Relaxed structures from a DFT study of Gd in place of Zr at the 180° domain wall on (100) in polar orthorhombic (Pca21) ZrO2

They can include metastable forms and reference structures, such as a clean host or a free molecule. Learned potentials proposed many of the starting structures, and made any amorphous part.

The defect with the wall at one place (GdO128Zr63, charge -1), relaxed in r2SCAN+rVV10:
192
Lattice="5.0826 5.0604 0 -5.0826 5.0604 0 -0.0706 -0.079 42.0612" pbc="T T T"
Zr 0.093 4.958 0.164
Zr 0.093 10.018 0.164
O -2.783 5.816 0.616
O 2.299 5.816 0.616
O -1.247 3.428 1.275
O -1.247 8.488 1.275
O 1.294 3.62 1.377
O 1.293 8.681 1.377
O -0.456 0.777 1.969
O -0.456 5.838 1.97
Zr -2.43 4.92 2.459
Zr 2.652 4.92 2.459
Zr 0.065 2.575 2.787
Zr 0.065 7.636 2.787
O -3.099 6.669 3.264
O 1.983 6.669 3.263
O -1.183 3.958 3.874
O 3.9 3.958 3.874
O -3.729 3.937 4.012
O 1.353 3.937 4.012
O -0.597 1.586 4.557
O -0.597 6.646 4.557
Zr -2.465 2.568 5.081
Zr -2.465 7.628 5.081
Zr 0.076 4.918 5.414
Zr 0.076 9.978 5.414
O -3.147 5.907 5.92
O 1.935 5.907 5.92
O -1.191 3.539 6.478
O -1.191 8.599 6.478
O 1.35 3.547 6.644
O 1.35 8.607 6.644
O -0.615 0.846 7.179
O -0.615 5.906 7.179
Zr -2.469 4.917 7.716
Zr 2.614 4.917 7.716
Zr 0.069 2.563 8.043
Zr 0.069 7.624 8.043
O -3.161 6.633 8.555
O 1.921 6.633 8.555
O -1.196 3.939 9.1
O 3.886 3.939 9.1
O -3.738 3.934 9.273
O 1.345 3.934 9.274
O -0.624 1.571 9.803
O -0.624 6.631 9.803
Zr -2.476 2.561 10.35
Zr -2.476 7.621 10.35
Zr 0.065 4.917 10.676
Zr 0.065 9.977 10.675
O -3.167 5.906 11.185
O 1.915 5.906 11.185
O -1.2 3.538 11.726
O -1.2 8.599 11.725
O 1.341 3.544 11.902
O 1.341 8.603 11.902
O -0.63 0.847 12.429
O -0.63 5.906 12.43
Zr -2.48 4.912 12.983
Zr 2.603 4.913 12.983
Zr 0.062 2.558 13.309
Zr 0.062 7.617 13.309
O -3.171 6.629 13.811
O 1.912 6.628 13.812
O -1.203 3.934 14.356
O 3.879 3.933 14.351
O -3.745 3.929 14.528
O 1.337 3.929 14.531
O -0.631 1.564 15.056
O -0.63 6.623 15.059
Zr -2.483 2.557 15.616
Zr -2.483 7.618 15.615
Zr 0.06 4.912 15.945
Zr 0.06 9.973 15.941
O -3.166 5.895 16.435
O 1.913 5.897 16.437
O -1.206 3.533 16.988
O -1.204 8.595 16.974
O 1.333 8.591 17.149
O 1.334 3.535 17.157
O -0.624 0.847 17.688
O -0.626 5.898 17.7
Zr -2.487 4.906 18.244
Zr 2.603 4.903 18.245
Zr 0.06 2.557 18.585
Zr 0.063 7.609 18.58
O -3.159 6.636 19.059
O 1.923 6.624 19.067
O -1.211 3.936 19.628
O 3.886 3.927 19.586
O -3.748 3.945 19.746
O 1.34 3.939 19.781
O -0.609 1.575 20.341
O -0.575 6.652 20.381
Zr -2.512 2.559 20.875
Zr -2.476 7.641 20.87
Zr -4.975 4.931 21.199
Zr 0.048 4.873 21.234
O -3.066 5.891 21.677
O 1.919 5.899 21.746
O -1.267 8.721 22.189
O -1.233 3.442 22.27
O 1.362 8.623 22.318
O 1.311 3.472 22.398
O -0.506 5.623 23.05
O -0.372 0.762 23.067
Zr -2.473 4.908 23.497
Zr 2.631 4.92 23.513
Zr 0.046 2.598 23.838
Gd 0.046 7.596 23.799
O -2.621 6.794 24.249
O 2.5 6.761 24.286
O -1.272 3.851 25.023
O 1.253 4.136 24.961
O -3.775 4.19 25.037
O 3.764 3.933 25.078
O 0.335 1.726 25.718
O 0.41 6.748 25.85
Zr -2.667 2.592 26.146
Zr 2.419 2.605 26.124
Zr -0.076 4.937 26.471
Zr -0.068 9.999 26.462
O -2.031 5.898 26.943
O 3.058 5.907 26.988
O 1.192 3.542 27.57
O 1.191 8.605 27.604
O -1.357 3.576 27.719
O -1.351 8.63 27.716
O 0.576 0.852 28.284
O 0.553 5.868 28.34
Zr -2.63 4.939 28.756
Zr 2.454 4.936 28.76
Zr -0.086 2.589 29.088
Zr -0.083 7.641 29.085
O -1.96 6.663 29.629
O 3.132 6.658 29.64
O 1.185 3.948 30.192
O -3.898 3.96 30.192
O -1.36 3.961 30.351
O 3.724 3.957 30.351
O 0.591 1.596 30.904
O 0.592 6.665 30.917
Zr -2.628 2.581 31.392
Zr 2.454 2.578 31.39
Zr -0.082 4.933 31.718
Zr -0.083 9.991 31.719
O -1.944 5.92 32.273
O 3.138 5.922 32.276
O 1.18 3.56 32.812
O 1.181 8.621 32.815
O -1.362 3.553 32.978
O -1.362 8.613 32.978
O 0.598 0.859 33.532
O 0.595 5.917 33.535
Zr -2.627 4.933 34.023
Zr 2.455 4.932 34.023
Zr -0.087 2.579 34.352
Zr -0.088 7.64 34.352
O -1.946 6.65 34.903
O 3.137 6.649 34.904
O -3.905 3.948 35.439
O 1.177 3.947 35.439
O -1.365 3.959 35.601
O 3.718 3.959 35.601
O 0.589 1.591 36.167
O 0.589 6.652 36.167
Zr -2.632 2.576 36.653
Zr 2.451 2.576 36.653
Zr -0.089 4.926 36.986
Zr -0.09 9.986 36.986
O -1.958 5.91 37.527
O 3.125 5.91 37.527
O 1.175 3.559 38.071
O 1.175 8.619 38.071
O -1.372 3.535 38.205
O -1.372 8.596 38.205
O 0.545 0.826 38.821
O 0.545 5.886 38.822
Zr -2.619 4.92 39.28
Zr 2.463 4.921 39.28
Zr -0.122 2.576 39.608
Zr -0.122 7.636 39.608
O -2.095 6.716 40.114
O 2.988 6.716 40.115
O -3.849 3.878 40.705
O 1.234 3.878 40.705
O -1.309 4.066 40.806
O 3.774 4.066 40.806
O 0.237 1.681 41.466
O 0.236 6.742 41.467
Zr -2.648 2.539 41.903
Zr 2.435 2.539 41.902

The defect with the wall at one place (GdO128Zr63, charge -1), relaxed in r2SCAN+rVV10:
192
Lattice="5.0826 5.0604 0 -5.0826 5.0604 0 -0.0706 -0.079 42.0612" pbc="T T T"
Zr 0.091 4.954 0.163
Zr 0.091 10.014 0.163
O -2.783 5.813 0.615
O 2.299 5.813 0.615
O -1.247 3.426 1.274
O -1.247 8.486 1.274
O 1.294 3.618 1.376
O 1.294 8.678 1.376
O -0.455 0.776 1.969
O -0.455 5.836 1.969
Zr -2.43 4.919 2.458
Zr 2.653 4.919 2.458
Zr 0.066 2.574 2.786
Zr 0.066 7.634 2.786
O -3.097 6.668 3.264
O 1.985 6.668 3.263
O -1.181 3.958 3.873
O 3.902 3.958 3.873
O -3.727 3.937 4.012
O 1.356 3.937 4.012
O -0.595 1.586 4.557
O -0.595 6.646 4.557
Zr -2.462 2.569 5.081
Zr -2.462 7.629 5.081
Zr 0.08 4.919 5.414
Zr 0.08 9.979 5.414
O -3.143 5.908 5.92
O 1.939 5.908 5.92
O -1.187 3.541 6.478
O -1.187 8.601 6.478
O 1.355 3.549 6.645
O 1.355 8.61 6.645
O -0.609 0.849 7.18
O -0.609 5.909 7.18
Zr -2.463 4.92 7.716
Zr 2.62 4.92 7.716
Zr 0.075 2.566 8.044
Zr 0.075 7.626 8.044
O -3.154 6.636 8.556
O 1.928 6.636 8.556
O -1.189 3.943 9.1
O 3.894 3.943 9.1
O -3.73 3.937 9.274
O 1.353 3.937 9.275
O -0.617 1.575 9.804
O -0.617 6.635 9.804
Zr -2.467 2.567 10.351
Zr -2.467 7.627 10.351
Zr 0.074 4.922 10.677
Zr 0.074 9.983 10.677
O -3.159 5.912 11.186
O 1.923 5.912 11.186
O -1.19 3.545 11.727
O -1.19 8.605 11.725
O 1.351 3.551 11.905
O 1.351 8.611 11.904
O -0.62 0.854 12.43
O -0.62 5.914 12.43
Zr -2.469 4.92 12.985
Zr 2.614 4.92 12.985
Zr 0.073 2.564 13.311
Zr 0.074 7.624 13.31
O -3.16 6.635 13.814
O 1.923 6.635 13.815
O -1.19 3.943 14.357
O 3.893 3.941 14.352
O -3.732 3.936 14.532
O 1.35 3.936 14.535
O -0.621 1.572 15.057
O -0.62 6.631 15.059
Zr -2.469 2.567 15.62
Zr -2.469 7.627 15.619
Zr 0.074 4.922 15.947
Zr 0.074 9.983 15.944
O -3.157 5.909 16.441
O 1.922 5.911 16.442
O -1.19 3.543 16.99
O -1.189 8.606 16.975
O 1.349 3.549 17.165
O 1.35 8.606 17.157
O -0.617 0.862 17.684
O -0.619 5.913 17.692
Zr -2.471 4.918 18.25
Zr 2.618 4.918 18.25
Zr 0.075 2.566 18.586
Zr 0.078 7.618 18.582
O -3.157 6.639 19.067
O 1.929 6.632 19.078
O -1.189 3.95 19.631
O 3.904 3.942 19.587
O 1.359 3.942 19.797
O -3.731 3.95 19.767
O -0.618 1.573 20.326
O -0.593 6.643 20.35
Zr -2.482 2.571 20.886
Zr -2.457 7.649 20.878
Zr -4.975 4.944 21.203
Zr 0.068 4.893 21.24
O -3.138 5.954 21.711
O 1.897 5.945 21.765
O -1.222 8.691 22.191
O -1.175 3.439 22.275
O -3.674 3.615 22.347
O 1.356 3.548 22.442
O -0.503 0.806 23.041
O -0.639 5.738 22.973
Zr -2.46 4.907 23.511
Zr 2.662 4.914 23.535
Gd 0.095 7.6 23.824
Zr 0.102 2.572 23.863
O -3.028 6.701 24.342
O 2.172 6.669 24.385
O -1.176 3.928 24.943
O 3.855 4.008 25.023
O -3.683 4.02 25.105
O 1.344 3.989 25.055
O -0.394 1.671 25.762
O -0.506 6.67 25.864
Zr -2.431 2.577 26.151
Zr -2.461 7.625 26.161
Zr -4.974 4.904 26.477
Zr 0.126 4.901 26.489
O -2.85 5.787 26.934
O 2.303 5.78 26.922
O 1.271 3.34 27.66
O -1.273 3.679 27.656
O 1.268 8.399 27.652
O -1.28 8.71 27.674
O 0.221 0.701 28.417
O 0.294 5.75 28.428
Zr -2.688 4.905 28.775
Zr 2.423 4.908 28.779
Zr -0.092 2.563 29.102
Zr -0.087 7.609 29.089
O -2.077 6.682 29.567
O 2.996 6.701 29.573
O -3.903 3.97 30.221
O 1.189 3.968 30.228
O -1.361 3.928 30.344
O 3.724 3.921 30.35
O 0.54 1.615 30.928
O 0.535 6.68 30.937
Zr -2.648 2.572 31.392
Zr 2.439 2.57 31.389
Zr -0.095 4.917 31.717
Zr -0.097 9.976 31.719
O -1.977 5.897 32.249
O 3.106 5.899 32.248
O 1.172 3.543 32.823
O 1.17 8.607 32.823
O -1.372 3.543 32.975
O -1.372 8.604 32.977
O 0.575 0.841 33.536
O 0.575 5.9 33.538
Zr -2.639 4.922 34.02
Zr 2.443 4.922 34.02
Zr -0.095 2.571 34.351
Zr -0.096 7.63 34.352
O -1.961 6.643 34.894
O 3.121 6.643 34.893
O -3.912 3.941 35.441
O 1.171 3.941 35.441
O -1.372 3.95 35.598
O 3.71 3.95 35.599
O 0.578 1.585 36.166
O 0.578 6.646 36.167
Zr -2.639 2.569 36.65
Zr 2.443 2.569 36.651
Zr -0.096 4.917 36.985
Zr -0.096 9.978 36.985
O -1.966 5.902 37.522
O 3.117 5.902 37.522
O 1.17 3.551 38.07
O 1.17 8.612 38.07
O -1.377 3.529 38.204
O -1.377 8.589 38.204
O 0.539 0.819 38.82
O 0.539 5.879 38.82
Zr -2.624 4.915 39.278
Zr 2.459 4.915 39.278
Zr -0.125 2.57 39.607
Zr -0.126 7.63 39.607
O -2.099 6.711 40.112
O 2.984 6.711 40.112
O -3.852 3.873 40.704
O 1.231 3.873 40.704
O -1.312 4.061 40.804
O 3.771 4.061 40.805
O 0.233 1.677 41.465
O 0.233 6.738 41.465
Zr -2.648 2.537 41.901
Zr 2.434 2.537 41.901

The defect with the wall at one place (GdO128Zr63, charge -1), relaxed in r2SCAN+rVV10:
192
Lattice="5.0826 5.0604 0 -5.0826 5.0604 0 -0.0706 -0.079 42.0612" pbc="T T T"
Zr 0.089 4.954 0.163
Zr 0.089 10.015 0.163
O -2.785 5.814 0.616
O 2.298 5.814 0.615
O -1.249 3.427 1.274
O -1.249 8.487 1.274
O 1.292 3.618 1.377
O 1.292 8.678 1.377
O -0.457 0.776 1.97
O -0.457 5.837 1.97
Zr -2.431 4.919 2.458
Zr 2.652 4.919 2.458
Zr 0.065 2.574 2.786
Zr 0.065 7.635 2.786
O -3.099 6.668 3.264
O 1.984 6.668 3.264
O -1.182 3.958 3.874
O 3.901 3.958 3.874
O -3.728 3.937 4.012
O 1.354 3.937 4.012
O -0.595 1.587 4.558
O -0.596 6.647 4.558
Zr -2.463 2.569 5.081
Zr -2.463 7.63 5.081
Zr 0.079 4.919 5.414
Zr 0.079 9.98 5.414
O -3.144 5.908 5.921
O 1.939 5.908 5.92
O -1.187 3.541 6.478
O -1.187 8.601 6.478
O 1.354 3.549 6.645
O 1.354 8.61 6.645
O -0.609 0.848 7.18
O -0.609 5.909 7.18
Zr -2.464 4.92 7.716
Zr 2.619 4.92 7.716
Zr 0.075 2.566 8.044
Zr 0.075 7.626 8.044
O -3.154 6.636 8.557
O 1.928 6.636 8.557
O -1.189 3.943 9.101
O 3.894 3.943 9.1
O -3.73 3.937 9.274
O 1.352 3.937 9.275
O -0.617 1.575 9.804
O -0.616 6.635 9.805
Zr -2.467 2.566 10.351
Zr -2.467 7.626 10.351
Zr 0.074 4.921 10.677
Zr 0.074 9.982 10.677
O -3.158 5.911 11.187
O 1.924 5.912 11.187
O -1.189 3.543 11.727
O -1.189 8.604 11.726
O 1.351 3.55 11.905
O 1.351 8.61 11.904
O -0.619 0.853 12.43
O -0.619 5.912 12.431
Zr -2.468 4.918 12.986
Zr 2.615 4.918 12.985
Zr 0.074 2.563 13.312
Zr 0.074 7.623 13.31
O -3.16 6.633 13.815
O 1.923 6.633 13.816
O -1.189 3.941 14.357
O 3.894 3.939 14.352
O -3.731 3.934 14.533
O 1.351 3.934 14.536
O -0.62 1.569 15.057
O -0.619 6.629 15.059
Zr -2.468 2.565 15.62
Zr -2.467 7.625 15.62
Zr 0.075 4.92 15.948
Zr 0.075 9.981 15.944
O -3.156 5.907 16.442
O 1.923 5.909 16.444
O -1.188 3.541 16.99
O -1.188 8.604 16.976
O 1.351 3.548 17.167
O 1.352 8.605 17.16
O -0.617 0.86 17.684
O -0.62 5.911 17.691
Zr -2.469 4.916 18.252
Zr 2.621 4.915 18.253
Zr 0.077 2.563 18.586
Zr 0.079 7.615 18.583
O -3.159 6.633 19.07
O 1.928 6.627 19.082
O -1.186 3.946 19.631
O 3.907 3.938 19.587
O -3.728 3.945 19.773
O 1.362 3.936 19.801
O -0.623 1.566 20.322
O -0.597 6.636 20.343
Zr -2.479 2.568 20.889
Zr -2.454 7.644 20.881
Zr -4.976 4.941 21.204
Zr 0.069 4.89 21.24
O -3.151 5.96 21.72
O 1.89 5.95 21.774
O -1.217 8.683 22.192
O -1.168 3.439 22.272
O -3.666 3.619 22.359
O 1.359 3.549 22.453
O -0.525 0.809 23.027
O -0.657 5.755 22.953
Zr -2.453 4.907 23.517
Zr 2.661 4.908 23.538
Gd 0.102 7.598 23.828
Zr 0.101 2.558 23.866
O 2.142 6.631 24.418
O -3.07 6.667 24.369
O -1.164 3.926 24.929
O 3.869 4.021 25.023
O -3.662 3.989 25.145
O 1.355 3.956 25.085
O -0.476 1.629 25.728
O -0.617 6.609 25.789
Zr -2.417 2.571 26.166
Zr -2.451 7.631 26.17
Zr -4.976 4.903 26.503
Zr 0.103 4.903 26.502
O 1.995 5.878 27.025
O -3.092 5.891 27.05
O -1.181 3.568 27.602
O -1.185 8.614 27.622
O 1.359 3.51 27.72
O 1.358 8.57 27.721
O -0.48 0.794 28.397
O -0.457 5.833 28.432
Zr -2.454 4.934 28.792
Zr 2.625 4.929 28.788
Zr 0.118 2.579 29.114
Zr 0.115 7.638 29.111
O -2.807 6.785 29.557
O 2.274 6.783 29.55
O -1.274 3.819 30.292
O 3.808 3.828 30.296
O -3.813 4.156 30.288
O 1.27 4.153 30.289
O 0.255 1.726 31.037
O 0.26 6.792 31.045
Zr -2.673 2.587 31.41
Zr 2.413 2.592 31.414
Zr -0.092 4.933 31.728
Zr -0.091 9.99 31.73
O -2.084 5.86 32.194
O 2.997 5.859 32.197
O 1.18 3.52 32.853
O 1.181 8.58 32.855
O -1.363 3.566 32.973
O -1.362 8.626 32.975
O 0.535 0.815 33.56
O 0.533 5.873 33.562
Zr -2.648 4.92 34.022
Zr 2.434 4.921 34.023
Zr -0.101 2.574 34.353
Zr -0.1 7.634 34.353
O -1.984 6.656 34.874
O 3.099 6.656 34.874
O -3.914 3.947 35.452
O 1.168 3.946 35.452
O -1.375 3.95 35.599
O 3.708 3.95 35.599
O 0.564 1.592 36.172
O 0.565 6.652 36.172
Zr -2.645 2.571 36.651
Zr 2.438 2.571 36.65
Zr -0.098 4.917 36.987
Zr -0.098 9.978 36.986
O -1.975 5.9 37.516
O 3.108 5.9 37.516
O 1.168 3.55 38.074
O 1.168 8.611 38.074
O -1.379 3.529 38.204
O -1.379 8.589 38.204
O 0.533 0.817 38.822
O 0.533 5.877 38.822
Zr -2.627 4.915 39.278
Zr 2.456 4.915 39.278
Zr -0.127 2.571 39.608
Zr -0.128 7.631 39.608
O -2.103 6.712 40.111
O 2.98 6.712 40.111
O -3.853 3.874 40.705
O 1.229 3.874 40.705
O -1.314 4.061 40.805
O 3.769 4.061 40.805
O 0.229 1.678 41.466
O 0.229 6.739 41.466
Zr -2.65 2.537 41.901
Zr 2.433 2.537 41.901
